Relaxed structures: Fm-3m Pd(111) on Imma MgB7(011)

12 cells of Pd(111) on 2 of MgB7(011), with [2-31] along [1-11]; the film is strained by +1.1% and −1.6% in the plane and +0.4% along its normal. The learned potential PET-MAD placed the film on the substrate, for up to three pairs of terminations. DFT then relaxed up to 6 Å on each side of the interface, with the rest of the substrate held and the rest of the film rigid, and the same atoms of each slab alone.

The interface (B168Mg24Pd72), relaxed in r2SCAN+rVV10:
264
Lattice="-2.9772 6.5951 0 -8.9317 -6.5951 0 0 0 44.8" pbc="T T F"
B -6.804 -4.416 7.01
B -8.08 2.177 7.004
B -3.826 2.179 7.01
B -2.126 2.177 7.004
B -10.309 0.401 7.054
B -7.551 0.41 7.055
B -4.354 0.401 7.054
B -1.597 0.41 7.055
Mg -5.931 -2.177 7.153
Mg -2.954 4.418 7.153
B -8.934 -0.608 7.295
B -2.979 -0.608 7.295
B -8.931 -6.306 7.585
B -5.954 0.289 7.585
B -8.931 1.001 7.929
B -2.976 1.001 7.929
B -9.841 -3.606 7.981
B -8.021 -3.606 7.98
B -6.864 2.989 7.981
B -5.044 2.99 7.98
B -8.93 -2.066 8.22
B -2.975 -2.066 8.22
B -8.932 -4.876 8.803
B -5.955 1.719 8.803
B -10.38 -2.499 9.263
B -7.48 -2.501 9.26
B -4.426 -2.499 9.263
B -4.503 4.094 9.26
B -5.954 -1.728 9.396
Mg -10.445 -0.088 9.353
Mg -7.42 -0.091 9.352
Mg -4.491 -0.089 9.353
Mg -1.465 -0.091 9.352
B -2.977 4.867 9.396
B -7.465 -4.229 9.648
B -7.421 2.367 9.65
B -4.488 2.366 9.648
B -1.466 2.367 9.65
B -8.931 1.473 9.695
B -2.977 1.473 9.695
B -8.931 -1.788 10.068
B -2.976 -1.788 10.068
B -8.931 -4.616 10.643
B -5.954 1.979 10.643
B -9.85 -3.074 10.915
B -8.012 -3.074 10.914
B -6.872 3.521 10.915
B -5.034 3.521 10.914
B -5.955 -1.039 10.997
B -8.932 -0.208 10.956
B -2.978 -0.208 10.956
B -2.977 5.556 10.997
B -8.932 -5.957 11.73
B -5.954 0.638 11.73
B -10.438 -0.431 11.852
B -7.426 -0.431 11.852
B -4.483 -0.431 11.852
B -1.471 -0.431 11.852
Mg -8.932 1.877 11.905
Mg -2.977 1.877 11.905
B -6.881 -2.19 12.002
B -5.028 -2.19 12.002
B -3.904 4.406 12.002
B -2.05 4.406 12.002
B -10.982 0.485 13.272
B -6.881 0.485 13.272
B -5.027 0.485 13.272
B -0.927 0.485 13.272
Mg -8.932 -3.581 13.369
B -10.438 -1.274 13.422
B -7.426 -1.274 13.422
B -4.483 -1.274 13.422
Mg -5.955 3.014 13.369
B -4.448 5.321 13.422
B -5.955 -2.342 13.544
B -2.977 4.253 13.544
B -8.932 -1.445 14.28
B -2.977 -1.445 14.28
B -5.954 -0.657 14.292
B -2.977 5.938 14.292
B -9.859 1.345 14.38
B -8.005 1.345 14.38
B -3.904 1.345 14.38
B -2.05 1.345 14.38
B -5.954 -3.718 14.613
B -2.977 2.877 14.613
B -8.932 0.075 15.234
B -2.977 0.075 15.234
B -7.426 -4.1 15.618
B -7.461 2.495 15.618
B -4.448 2.495 15.618
B -1.506 2.495 15.618
B -8.932 -3.226 15.664
B -5.955 3.369 15.664
Mg -10.42 -1.667 15.832
Mg -7.443 -1.667 15.832
Mg -4.466 -1.667 15.832
Mg -4.466 4.928 15.832
B -5.954 -0.108 16.001
B -10.403 0.765 16.047
B -7.461 0.765 16.047
B -4.448 0.765 16.047
B -1.506 0.765 16.047
B -2.977 6.487 16.001
B -5.955 -3.41 16.431
B -2.977 3.185 16.431
B -8.932 0.383 17.052
B -2.977 0.383 17.052
B -6.881 -4.68 17.285
B -8.005 1.915 17.285
B -3.904 1.915 17.285
B -2.05 1.915 17.285
B -8.932 -2.678 17.373
B -5.955 -1.889 17.384
B -5.955 3.917 17.373
B -2.977 4.706 17.384
B -8.932 -0.993 18.121
B -2.977 -0.993 18.121
B -10.403 -2.061 18.242
B -7.461 -2.061 18.242
B -4.448 -2.061 18.242
B -4.483 4.534 18.242
Mg -8.932 -6.348 18.296
Mg -5.955 0.247 18.296
B -9.859 -3.82 18.392
B -8.005 -3.82 18.392
B -6.881 2.775 18.392
B -5.028 2.775 18.392
B -9.859 -1.145 19.663
B -8.005 -1.145 19.663
B -3.904 -1.145 19.663
B -2.05 -1.145 19.663
B -10.403 -2.904 19.813
B -7.461 -2.904 19.813
B -4.448 -2.904 19.813
Mg -8.932 1.383 19.759
Mg -2.977 1.383 19.759
B -4.483 3.691 19.813
B -8.932 -3.972 19.934
B -5.955 2.623 19.934
B -5.956 -3.085 20.704
B -8.929 -2.31 20.659
B -6.883 -0.265 20.743
B -5.028 -0.267 20.746
B -2.975 3.517 20.702
B -5.954 4.283 20.66
B -10.982 -0.26 20.76
B -0.931 -0.258 20.773
B -8.932 -5.325 21.012
B -5.952 1.266 20.981
B -5.958 -1.549 21.606
B -2.973 5.054 21.614
B -10.435 0.891 22.015
B -7.428 0.896 21.986
B -4.483 0.892 21.99
B -1.467 0.895 22.039
B -8.931 1.775 22.068
B -2.975 1.761 22.09
Mg -10.411 -3.259 22.319
Mg -7.441 -3.256 22.341
Mg -4.473 -3.24 22.331
B -8.928 -1.646 22.257
B -2.974 -1.6 22.251
Mg -4.457 3.358 22.322
B -10.444 -0.844 22.404
B -7.413 -0.841 22.395
B -4.507 -0.836 22.406
B -1.446 -0.828 22.438
B -5.956 1.548 22.791
B -8.919 -5.062 22.861
B -5.971 -1.246 23.449
B -2.963 5.346 23.436
B -6.872 0.295 23.61
B -5.064 0.288 23.619
B -10.953 0.262 23.662
B -0.886 0.277 23.711
B -5.949 -4.313 23.907
B -2.992 2.265 23.904
B -5.954 2.965 23.948
B -8.935 -3.65 23.96
Mg -8.875 -1.265 24.459
Mg -3.019 -1.131 24.476
B -2.964 3.987 24.512
B -5.957 -2.614 24.578
B -7.873 1.139 24.745
B -7.504 2.97 24.701
B -4.411 3.01 24.67
B -1.554 3.011 24.69
B -7.409 -3.656 24.791
B -9.853 1.043 24.798
B -4.146 1.181 24.773
B -1.921 1.177 24.936
Pd -5.927 1.923 26.093
Pd -5.772 -0.851 26.395
Pd -1.051 -0.275 26.429
Pd -7.767 -5.184 26.619
Pd -7.943 -2.492 26.58
Pd -10.499 -1.415 26.562
Pd -8.329 0.277 26.564
Pd -3.491 0.743 26.647
Pd -3.761 3.629 26.605
Pd -5.44 -3.548 26.675
Pd -1.306 2.455 26.682
Pd -3.279 -1.973 26.817
Pd -6.653 0.509 28.708
Pd -8.9 -1.159 28.847
Pd -11.373 -0.035 28.827
Pd -4.449 2.158 28.801
Pd -8.64 -3.873 28.915
Pd -6.389 -2.217 28.861
Pd -4.207 -0.603 28.908
Pd -1.946 1.027 28.912
Pd -9.147 1.597 28.897
Pd -6.91 3.181 28.937
Pd -2.194 3.795 28.897
Pd -4.646 4.93 28.898
Pd -9.284 -5.342 31.129
Pd -7.044 -3.682 31.132
Pd -4.826 -2.056 31.146
Pd -7.311 -0.932 31.083
Pd -2.606 -0.403 31.15
Pd -9.802 0.146 31.114
Pd -5.09 0.704 31.087
Pd -7.554 1.769 31.117
Pd -2.851 2.346 31.114
Pd -5.311 3.448 31.113
Pd -3.09 5.109 31.121
Pd -9.54 -2.591 31.15
Pd -7.686 -5.158 33.361
Pd -5.453 -3.509 33.361
Pd -7.934 -2.41 33.361
Pd -3.22 -1.86 33.361
Pd -10.415 -1.311 33.361
Pd -5.701 -0.761 33.361
Pd -0.988 -0.212 33.361
Pd -8.183 0.338 33.361
Pd -3.469 0.888 33.361
Pd -5.949 1.987 33.361
Pd -1.236 2.536 33.361
Pd -3.717 3.636 33.361
Pd -8.593 -3.866 35.594
Pd -6.36 -2.217 35.594
Pd -8.841 -1.118 35.594
Pd -4.127 -0.569 35.594
Pd -11.322 -0.019 35.594
Pd -6.608 0.53 35.594
Pd -1.894 1.08 35.594
Pd -9.089 1.63 35.594
Pd -4.375 2.179 35.594
Pd -6.856 3.279 35.594
Pd -2.142 3.828 35.594
Pd -4.623 4.927 35.594
Pd -9.252 -5.32 37.855
Pd -7.02 -3.671 37.855
Pd -9.501 -2.572 37.855
Pd -4.787 -2.022 37.855
Pd -7.268 -0.923 37.855
Pd -2.554 -0.373 37.855
Pd -9.749 0.176 37.855
Pd -5.035 0.726 37.855
Pd -7.516 1.825 37.855
Pd -2.802 2.375 37.855
Pd -5.283 3.474 37.855
Pd -3.05 5.123 37.855

The strained slab of Fm-3m Pd(111) alone (Pd72), relaxed in r2SCAN+rVV10:
72
Lattice="-2.9772 6.5951 0 -8.9317 -6.5951 0 0 0 25.6" pbc="T T F"
Pd -7.742 -5.227 7.191
Pd -5.512 -3.583 7.194
Pd -7.993 -2.48 7.192
Pd -3.279 -1.934 7.197
Pd -10.473 -1.384 7.194
Pd -5.761 -0.832 7.192
Pd -1.045 -0.282 7.196
Pd -8.243 0.264 7.192
Pd -3.528 0.816 7.194
Pd -6.007 1.915 7.19
Pd -1.292 2.462 7.195
Pd -3.769 3.566 7.191
Pd -8.652 -3.903 9.454
Pd -6.418 -2.256 9.454
Pd -8.902 -1.158 9.456
Pd -4.189 -0.61 9.456
Pd -11.381 -0.056 9.454
Pd -6.669 0.491 9.453
Pd -1.957 1.041 9.457
Pd -9.151 1.59 9.455
Pd -4.434 2.144 9.452
Pd -6.917 3.237 9.456
Pd -2.202 3.789 9.456
Pd -4.683 4.892 9.454
Pd -9.312 -5.328 11.683
Pd -7.078 -3.68 11.684
Pd -9.56 -2.582 11.685
Pd -4.846 -2.033 11.686
Pd -7.326 -0.932 11.682
Pd -2.614 -0.384 11.686
Pd -9.809 0.166 11.685
Pd -5.094 0.717 11.681
Pd -7.575 1.814 11.685
Pd -2.863 2.365 11.684
Pd -5.342 3.465 11.683
Pd -3.109 5.114 11.683
Pd -7.736 -5.114 13.916
Pd -5.503 -3.465 13.916
Pd -7.984 -2.366 13.916
Pd -3.27 -1.817 13.916
Pd -10.465 -1.267 13.916
Pd -5.751 -0.717 13.916
Pd -1.037 -0.168 13.916
Pd -8.232 0.382 13.916
Pd -3.518 0.931 13.916
Pd -5.999 2.031 13.916
Pd -1.285 2.58 13.916
Pd -3.766 3.679 13.916
Pd -8.643 -3.822 16.149
Pd -6.41 -2.174 16.149
Pd -8.891 -1.074 16.149
Pd -4.177 -0.525 16.149
Pd -11.372 0.025 16.149
Pd -6.658 0.574 16.149
Pd -1.944 1.124 16.149
Pd -9.139 1.674 16.149
Pd -4.425 2.223 16.149
Pd -6.906 3.322 16.149
Pd -2.192 3.872 16.149
Pd -4.673 4.971 16.149
Pd -9.302 -5.276 18.41
Pd -7.069 -3.627 18.41
Pd -9.55 -2.528 18.41
Pd -4.836 -1.978 18.41
Pd -7.317 -0.879 18.41
Pd -2.603 -0.329 18.41
Pd -9.799 0.22 18.41
Pd -5.085 0.77 18.41
Pd -7.566 1.869 18.41
Pd -2.852 2.419 18.41
Pd -5.333 3.518 18.41
Pd -3.1 5.167 18.41
